Relaxed structures: I41/amd Sn(110) on R-3m Bi(0001)

11 cells of Sn(110) on 8 of Bi(0001), with [1-15] along [1-210]; the film is strained by +1.1% and −3.0% in the plane and +1.1% along its normal. The learned potential PET-MAD placed the film on the substrate, for up to three pairs of terminations. DFT then relaxed up to 6 Å on each side of the interface, with the rest of the substrate held and the rest of the film rigid, and the same atoms of each slab alone.

The interface (Bi48Sn66), relaxed in r2SCAN+rVV10:
114
Lattice="-9.0474 0 0 4.5237 -15.6705 0 0 0 35.84" pbc="T T F"
Bi -4.53 -13.054 6.501
Bi -0.006 -13.054 6.501
Bi -2.268 -9.137 6.501
Bi 2.256 -9.137 6.501
Bi -4.53 -5.219 6.501
Bi -0.006 -5.219 6.501
Bi -6.792 -1.302 6.501
Bi -2.268 -1.302 6.501
Bi -0.007 -15.664 8.101
Bi 4.516 -15.664 8.101
Bi -2.269 -11.746 8.101
Bi 2.254 -11.746 8.101
Bi -4.531 -7.828 8.101
Bi -0.007 -7.828 8.101
Bi -6.793 -3.911 8.101
Bi -2.269 -3.911 8.101
Bi -2.265 -14.366 10.648
Bi 2.259 -14.366 10.648
Bi -4.527 -10.448 10.648
Bi -0.003 -10.448 10.648
Bi -6.788 -6.53 10.648
Bi -2.265 -6.53 10.648
Bi -4.527 -2.613 10.648
Bi -0.003 -2.613 10.648
Bi -4.527 -13.052 12.287
Bi -0.007 -13.045 12.285
Bi -2.271 -9.132 12.258
Bi 2.257 -9.121 12.28
Bi -4.527 -5.209 12.287
Bi 0 -5.215 12.277
Bi -6.792 -1.287 12.263
Bi -2.27 -1.292 12.275
Bi 2.144 -11.673 14.572
Bi -0.088 -7.829 14.605
Bi -2.282 -3.994 14.627
Bi -4.47 -0.155 14.637
Bi -4.538 -15.597 14.681
Bi -2.241 -11.791 14.704
Bi -4.446 -7.945 14.705
Bi -6.815 -3.837 14.669
Bi -6.799 -6.535 16.1
Bi 2.195 -14.272 16.201
Bi -2.188 -14.416 16.28
Bi -4.586 -10.551 16.337
Bi -0.07 -2.572 16.324
Bi -0.03 -10.383 16.361
Bi -2.273 -6.513 16.39
Bi -4.489 -2.716 16.377
Sn -0.696 -8.012 18.948
Sn -4.137 -5.112 18.909
Sn -0.4 -12.352 18.998
Sn 2.359 -10.874 18.982
Sn -3.467 -9.286 19.036
Sn -7.255 -2.142 18.976
Sn -4.501 -0.74 19.008
Sn 2.87 -15.132 19.143
Sn -3.45 -13.642 19.059
Sn -1.358 -3.792 19.057
Sn -7.063 -6.564 19.16
Sn -5.941 -8.639 20.916
Sn -2.362 -15.57 21.041
Sn -2.706 -11.375 20.977
Sn 0.115 -9.981 21.023
Sn -3.163 -7.01 21.021
Sn -6.466 -4.186 20.989
Sn -3.628 -2.789 20.987
Sn -0.636 -1.538 20.975
Sn 0.531 -14.203 21.118
Sn 3.348 -12.727 21.087
Sn -0.33 -5.681 21.084
Sn -4.415 -14.564 23.132
Sn -1.924 -8.856 23.125
Sn 1.035 -7.456 23.108
Sn -5.215 -6.015 23.113
Sn -2.69 -0.335 23.127
Sn -1.529 -13.12 23.183
Sn 1.337 -11.7 23.175
Sn -4.726 -10.288 23.166
Sn -2.375 -4.561 23.159
Sn 0.585 -3.167 23.169
Sn -5.639 -1.731 23.157
Sn -0.987 -15.224 25.26
Sn 1.892 -13.799 25.26
Sn -4.277 -12.375 25.26
Sn -1.398 -10.95 25.26
Sn 1.481 -9.525 25.26
Sn -4.688 -8.101 25.26
Sn -1.81 -6.676 25.26
Sn 1.069 -5.252 25.26
Sn -5.099 -3.827 25.26
Sn -2.221 -2.403 25.26
Sn -8.389 -0.978 25.26
Sn 3.525 -15.234 27.379
Sn -2.644 -13.809 27.379
Sn 0.235 -12.385 27.379
Sn 3.114 -10.96 27.379
Sn -3.055 -9.536 27.379
Sn -0.176 -8.111 27.379
Sn -6.345 -6.686 27.379
Sn -3.466 -5.262 27.379
Sn -0.588 -3.837 27.379
Sn -6.756 -2.413 27.379
Sn -3.877 -0.988 27.379
Sn 0.464 -14.518 29.422
Sn 3.342 -13.094 29.422
Sn -2.826 -11.669 29.422
Sn 0.053 -10.245 29.422
Sn -6.116 -8.82 29.422
Sn -3.237 -7.395 29.422
Sn -0.359 -5.971 29.422
Sn -6.527 -4.546 29.422
Sn -3.649 -3.122 29.422
Sn -0.77 -1.697 29.422
Sn -6.939 -0.273 29.422

The strained slab of I41/amd Sn(110) alone (Sn66), relaxed in r2SCAN+rVV10:
66
Lattice="-9.0474 0 0 4.5237 -15.6705 0 0 0 24" pbc="T T F"
Sn 2.795 -15.102 6.753
Sn -3.374 -13.677 6.753
Sn -0.495 -12.253 6.754
Sn 2.384 -10.829 6.753
Sn -3.785 -9.404 6.753
Sn -0.907 -7.979 6.754
Sn -7.074 -6.555 6.753
Sn -4.196 -5.131 6.753
Sn -1.318 -3.705 6.753
Sn -7.486 -2.28 6.753
Sn -4.607 -0.856 6.754
Sn -2.326 -15.615 8.74
Sn 0.553 -14.191 8.739
Sn 3.432 -12.767 8.739
Sn -2.737 -11.342 8.74
Sn 0.142 -9.917 8.739
Sn -6.027 -8.493 8.739
Sn -3.148 -7.068 8.741
Sn -0.269 -5.643 8.739
Sn -6.438 -4.219 8.739
Sn -3.56 -2.794 8.74
Sn -0.681 -1.369 8.74
Sn -4.433 -14.546 10.912
Sn -1.554 -13.121 10.912
Sn 1.325 -11.696 10.912
Sn -4.844 -10.272 10.912
Sn -1.965 -8.847 10.912
Sn 0.914 -7.423 10.911
Sn -5.256 -5.998 10.912
Sn -2.377 -4.573 10.912
Sn 0.502 -3.149 10.911
Sn -5.667 -1.724 10.912
Sn -2.788 -0.3 10.912
Sn -0.875 -15.185 13.015
Sn 2.004 -13.761 13.015
Sn -4.165 -12.336 13.015
Sn -1.286 -10.912 13.015
Sn 1.593 -9.487 13.015
Sn -4.576 -8.062 13.015
Sn -1.697 -6.638 13.015
Sn 1.181 -5.213 13.015
Sn -4.987 -3.789 13.015
Sn -2.109 -2.364 13.015
Sn -8.277 -0.94 13.015
Sn 3.637 -15.195 15.134
Sn -2.532 -13.771 15.134
Sn 0.347 -12.346 15.134
Sn -5.822 -10.922 15.134
Sn -2.943 -9.497 15.134
Sn -0.064 -8.072 15.134
Sn -6.233 -6.648 15.134
Sn -3.354 -5.223 15.134
Sn -0.475 -3.799 15.134
Sn -6.644 -2.374 15.134
Sn -3.765 -0.949 15.134
Sn 0.576 -14.48 17.177
Sn 3.455 -13.055 17.177
Sn -2.714 -11.631 17.177
Sn 0.165 -10.206 17.177
Sn -6.004 -8.781 17.177
Sn -3.125 -7.357 17.177
Sn -0.247 -5.932 17.177
Sn -6.415 -4.508 17.177
Sn -3.537 -3.083 17.177
Sn -0.658 -1.659 17.177
Sn -6.827 -0.234 17.177
